Relaxed structures: Pnma GeSe(100) on R-3m KErS2(10-14)

6 cells of GeSe(100) on 3 of KErS2(10-14), with [012] along [3-2-1-1]; the film is strained by +3.5% and −4.5% in the plane and +0.8% along its normal. The learned potential PET-MAD placed the film on the substrate, for up to three pairs of terminations. DFT then relaxed up to 6 Å on each side of the interface, with the rest of the substrate held and the rest of the film rigid, and the same atoms of each slab alone.

The interface (21 Er, 60 Ge, 21 K, 42 S and 60 Se atoms), relaxed in r2SCAN+rVV10:
204
Lattice="3.9795 8.597 0 -7.9591 8.597 0 0 0 60.48" pbc="T T F"
K -3.974 6.032 7.386
K 0.006 6.032 7.386
S -5.966 8.497 7.382
S -1.987 8.497 7.382
S 1.993 8.497 7.382
K -3.974 14.629 7.386
S -1.988 3.563 7.74
S -5.967 12.16 7.74
S -1.988 12.16 7.74
Er 0 1.643 7.775
Er -3.979 10.24 7.775
Er 0 10.24 7.775
S 0.001 1.759 10.424
S -3.979 10.355 10.424
S 0.001 10.355 10.424
Er -1.99 3.681 10.492
K -5.967 7.913 10.494
K -1.988 7.913 10.494
K 1.992 7.913 10.494
Er -5.97 12.278 10.492
Er -1.99 12.278 10.492
S -3.98 5.531 10.669
S 0 5.531 10.669
S -3.98 14.128 10.669
S -1.99 3.672 13.274
S -5.969 12.269 13.274
S -1.99 12.269 13.274
K 0 1.228 13.46
Er -3.979 5.527 13.46
Er 0 5.527 13.46
K -3.979 9.825 13.46
K 0 9.825 13.46
Er -3.979 14.124 13.46
S -5.969 7.382 13.646
S -1.99 7.382 13.646
S 1.99 7.382 13.646
S -3.979 5.514 16.187
S 0 5.514 16.187
S -3.979 14.111 16.187
K -1.99 3.071 16.373
Er -5.969 7.369 16.373
Er -1.99 7.369 16.373
Er 1.99 7.369 16.373
K -5.969 11.668 16.373
K -1.99 11.668 16.373
S 0 0.627 16.559
S -3.979 9.224 16.559
S 0 9.224 16.559
S -5.969 7.356 19.1
S -1.99 7.356 19.1
S 1.99 7.356 19.1
Er 0 0.614 19.286
K -3.979 4.913 19.286
K 0 4.913 19.286
Er -3.979 9.211 19.286
Er 0 9.211 19.286
K -3.979 13.51 19.286
S -1.99 2.469 19.472
S -5.969 11.066 19.472
S -1.99 11.066 19.472
S -0.002 0.61 22.038
S -3.981 9.215 22.03
S 0 9.202 22.027
Er -1.992 2.449 22.209
K -5.953 6.795 22.201
K -2.011 6.784 22.195
K 1.991 6.8 22.242
Er -5.973 11.041 22.222
Er -1.988 11.04 22.206
S -3.983 4.31 22.322
S -3.983 12.935 22.34
S 0.002 4.335 22.353
S -2 2.51 24.929
S -1.99 11.113 24.926
S -5.966 11.152 24.931
Er -3.986 4.401 24.974
Er -0.05 4.377 24.989
Er -3.932 12.981 24.96
S -2.008 6.149 25.214
K -0.017 8.653 25.192
S -1.976 14.758 25.228
K 0.017 0.076 25.322
K -3.986 8.694 25.317
S 1.979 6.165 25.409
Ge -1.217 3.854 28.129
Ge 2.074 6.707 28.055
Se -3.793 4.208 28.224
Ge -3.968 6.79 28.209
Ge -3.272 12.488 28.226
Ge -0.574 9.667 28.328
Se -1.155 1.311 28.425
Se -0.527 7.071 28.372
Ge -6.515 9.632 28.362
Se -3.154 9.946 28.447
Se -5.843 12.749 28.428
Se -2.568 15.653 28.548
Se -0.858 4.214 30.615
Se -3.473 7.039 30.696
Se -2.821 12.794 30.667
Se 2.446 7.043 30.831
Se -0.18 9.946 30.76
Se -6.147 9.951 30.807
Ge -0.251 12.517 30.809
Ge 1.708 3.956 30.928
Ge -0.875 6.771 30.863
Ge -3.568 9.593 30.959
Ge 2.424 9.56 30.956
Ge -2.975 15.38 31.032
Ge -2.169 3.068 33.724
Ge -4.822 5.934 33.724
Ge 1.147 5.934 33.724
Ge -7.475 8.799 33.724
Ge -1.506 8.799 33.724
Ge -4.159 11.665 33.724
Se 0.404 2.767 33.961
Se -2.249 5.633 33.961
Se -4.902 8.499 33.961
Se 1.067 8.499 33.961
Se -1.586 11.364 33.961
Se -4.239 14.23 33.961
Se 0.736 5.632 36.229
Se -1.917 8.497 36.229
Se -4.57 11.363 36.229
Se 1.4 11.363 36.229
Se -1.253 14.229 36.229
Se -3.906 17.094 36.229
Ge 0.817 3.069 36.466
Ge -1.836 5.935 36.466
Ge -4.489 8.801 36.466
Ge 1.48 8.801 36.466
Ge -1.173 11.666 36.466
Ge -3.826 14.532 36.466
Ge -1.269 3.892 39.216
Ge -3.922 6.758 39.216
Ge 2.047 6.758 39.216
Ge -6.575 9.624 39.216
Ge -0.606 9.624 39.216
Ge -3.259 12.489 39.216
Se -1.189 1.328 39.452
Se -3.842 4.194 39.452
Se -6.495 7.06 39.452
Se -0.526 7.06 39.452
Se -3.179 9.925 39.452
Se -5.832 12.791 39.452
Se -0.865 4.199 41.72
Se -3.518 7.065 41.72
Se 2.451 7.065 41.72
Se -6.171 9.93 41.72
Se -0.202 9.93 41.72
Se -2.855 12.796 41.72
Ge 1.708 3.896 41.955
Ge -0.945 6.762 41.955
Ge -3.598 9.627 41.955
Ge 2.372 9.627 41.955
Ge -0.282 12.493 41.955
Ge -2.934 15.359 41.955
Ge -2.169 3.068 44.712
Ge -4.822 5.934 44.712
Ge 1.147 5.934 44.712
Ge -7.475 8.799 44.712
Ge -1.506 8.799 44.712
Ge -4.159 11.665 44.712
Se 0.404 2.767 44.949
Se -2.249 5.633 44.949
Se -4.902 8.499 44.949
Se 1.067 8.499 44.949
Se -1.586 11.364 44.949
Se -4.239 14.23 44.949
Se 0.736 5.632 47.217
Se -1.917 8.497 47.217
Se -4.57 11.363 47.217
Se 1.4 11.363 47.217
Se -1.253 14.229 47.217
Se -3.906 17.094 47.217
Ge 0.817 3.069 47.454
Ge -1.836 5.935 47.454
Ge -4.489 8.801 47.454
Ge 1.48 8.801 47.454
Ge -1.173 11.666 47.454
Ge -3.826 14.532 47.454
Ge -1.265 3.828 50.35
Ge -3.918 6.693 50.35
Ge 2.051 6.693 50.35
Ge -6.571 9.559 50.35
Ge -0.602 9.559 50.35
Ge -3.255 12.425 50.35
Se -0.541 6.99 50.515
Se -3.194 9.855 50.515
Se 2.776 9.855 50.515
Se -5.847 12.721 50.515
Se 0.123 12.721 50.515
Se -2.53 15.587 50.515
Se -0.868 4.129 52.829
Se -3.521 6.995 52.829
Se 2.449 6.995 52.829
Se -6.174 9.86 52.829
Se -0.204 9.86 52.829
Se -2.857 12.726 52.829
Ge 1.723 3.843 52.991
Ge -0.93 6.709 52.991
Ge -3.583 9.574 52.991
Ge 2.387 9.574 52.991
Ge -0.266 12.44 52.991
Ge -2.92 15.306 52.991

The strained slab of Pnma GeSe(100) alone (60 Ge and 60 Se atoms), relaxed in r2SCAN+rVV10:
120
Lattice="3.9795 8.597 0 -7.9591 8.597 0 0 0 38.4" pbc="T T F"
Ge -1.247 3.921 6.838
Ge -3.901 6.788 6.838
Ge 2.069 6.788 6.839
Ge -6.554 9.653 6.839
Ge -0.584 9.654 6.838
Ge -3.237 12.518 6.838
Se -1.178 1.345 6.991
Se -3.83 4.211 6.989
Se -6.484 7.077 6.99
Se -0.514 7.077 6.991
Se -3.167 9.941 6.991
Se -5.819 12.808 6.991
Se -0.848 4.209 9.309
Se -3.502 7.075 9.31
Se 2.467 7.075 9.311
Se -6.154 9.941 9.311
Se -0.186 9.941 9.31
Se -2.838 12.806 9.31
Ge 1.736 3.915 9.482
Ge -0.919 6.781 9.482
Ge -3.571 9.646 9.482
Ge 2.398 9.646 9.482
Ge -0.254 12.512 9.48
Ge -2.909 15.378 9.481
Ge -2.131 3.072 12.337
Ge -4.784 5.938 12.337
Ge 1.185 5.938 12.337
Ge -7.437 8.804 12.337
Ge -1.468 8.804 12.337
Ge -4.121 11.669 12.337
Se 0.442 2.772 12.574
Se -2.211 5.638 12.574
Se -4.864 8.503 12.574
Se 1.105 8.503 12.574
Se -1.548 11.369 12.574
Se -4.201 14.235 12.574
Se -2.542 2.771 14.842
Se -5.195 5.636 14.842
Se 0.774 5.636 14.842
Se -7.848 8.502 14.842
Se -1.879 8.502 14.842
Se -4.532 11.368 14.842
Ge 0.855 3.074 15.08
Ge -1.798 5.94 15.08
Ge -4.451 8.805 15.08
Ge 1.518 8.805 15.08
Ge -1.135 11.671 15.08
Ge -3.788 14.537 15.08
Ge -1.231 3.897 17.83
Ge -3.884 6.763 17.83
Ge 2.085 6.763 17.83
Ge -6.537 9.628 17.83
Ge -0.568 9.628 17.83
Ge -3.221 12.494 17.83
Se -1.151 1.333 18.065
Se -3.804 4.199 18.065
Se -6.457 7.064 18.065
Se -0.487 7.064 18.065
Se -3.141 9.93 18.065
Se -5.794 12.795 18.065
Se -0.827 4.204 20.333
Se -3.48 7.069 20.333
Se 2.489 7.069 20.333
Se -6.133 9.935 20.333
Se -0.164 9.935 20.333
Se -2.817 12.8 20.333
Ge 1.746 3.901 20.568
Ge -0.907 6.766 20.568
Ge -3.56 9.632 20.568
Ge 2.41 9.632 20.568
Ge -0.243 12.498 20.568
Ge -2.896 15.363 20.568
Ge -2.131 3.072 23.325
Ge -4.784 5.938 23.325
Ge 1.185 5.938 23.325
Ge -7.437 8.804 23.325
Ge -1.468 8.804 23.325
Ge -4.121 11.669 23.325
Se 0.442 2.772 23.562
Se -2.211 5.638 23.562
Se -4.864 8.503 23.562
Se 1.105 8.503 23.562
Se -1.548 11.369 23.562
Se -4.201 14.235 23.562
Se -2.542 2.771 25.83
Se -5.195 5.636 25.83
Se 0.774 5.636 25.83
Se -7.848 8.502 25.83
Se -1.879 8.502 25.83
Se -4.532 11.368 25.83
Ge 0.855 3.074 26.068
Ge -1.798 5.94 26.068
Ge -4.451 8.805 26.068
Ge 1.518 8.805 26.068
Ge -1.135 11.671 26.068
Ge -3.788 14.537 26.068
Ge -1.227 3.832 28.963
Ge -3.88 6.698 28.963
Ge 2.089 6.698 28.963
Ge -6.533 9.564 28.963
Ge -0.564 9.564 28.963
Ge -3.217 12.429 28.963
Se -1.166 1.263 29.128
Se -3.819 4.129 29.128
Se -6.472 6.994 29.128
Se -0.503 6.994 29.128
Se -3.156 9.86 29.128
Se -5.809 12.726 29.128
Se -0.83 4.134 31.442
Se -3.483 6.999 31.442
Se 2.487 6.999 31.442
Se -6.136 9.865 31.442
Se -0.166 9.865 31.442
Se -2.819 12.731 31.442
Ge 1.761 3.848 31.604
Ge -0.892 6.713 31.604
Ge -3.545 9.579 31.604
Ge 2.425 9.579 31.604
Ge -0.228 12.445 31.604
Ge -2.881 15.31 31.604
